Relaxed crystal structures

Ti3O (P63/mcm), relaxed in PBEsol:
{"group": "P6_3/mcm", "cell": {"a": 5.068, "c": 4.841}, "sites": [["Ti", "6g", 0.3291, 0, 0.25], ["O", "2b", 0, 0, 0]]}

Ti3O (R-3m), relaxed in PBEsol:
{"group": "R-3m", "cell": {"a": 2.916, "c": 21.414}, "sites": [["Ti", "3a", 0, 0, 0], ["Ti", "6c", 0, 0, 0.2261], ["O", "3b", 0, 0, 0.5]]}

Ti3O (R-3m), relaxed in r2SCAN:
{"group": "R-3m", "cell": {"a": 2.925, "c": 21.763}, "sites": [["Ti", "3a", 0, 0, 0], ["Ti", "6c", 0, 0, 0.2275], ["O", "3b", 0, 0, 0.5]]}

Ti3O (P6/mmm), relaxed in PBEsol:
{"group": "P6/mmm", "cell": {"a": 7.962, "c": 2.892}, "sites": [["Ti", "1a", 0, 0, 0], ["Ti", "2c", "1/3", "2/3", 0], ["Ti", "6k", 0.3245, 0, 0.5], ["O", "3f", 0.5, 0, 0]]}

Ti3O (Immm), relaxed in PBEsol:
{"group": "Immm", "cell": {"a": 2.969, "b": 8.585, "c": 4.159}, "sites": [["Ti", "2c", 0.5, 0.5, 0], ["Ti", "4h", 0, 0.3357, 0.5], ["O", "2a", 0, 0, 0]]}

Ti3O (I4/mmm), relaxed in r2SCAN:
{"group": "I4/mmm", "cell": {"a": 3.055, "c": 11.581}, "sites": [["Ti", "2b", 0, 0, 0.5], ["Ti", "4e", 0, 0, 0.1771], ["O", "2a", 0, 0, 0]]}

Ti3O (Fddd), relaxed in PBEsol:
{"group": "Fddd", "origin": 2, "cell": {"a": 5.765, "b": 8.388, "c": 17.418}, "sites": [["Ti", "16e", 0.8831, 0.125, 0.125], ["Ti", "32h", 0.6202, 0.374, 0.0426], ["O", "16g", 0.125, 0.125, 0.7084]]}

Ti3O (Immm), relaxed in r2SCAN:
{"group": "Immm", "cell": {"a": 2.983, "b": 8.699, "c": 4.181}, "sites": [["Ti", "2c", 0.5, 0.5, 0], ["Ti", "4h", 0, 0.3349, 0.5], ["O", "2a", 0, 0, 0]]}
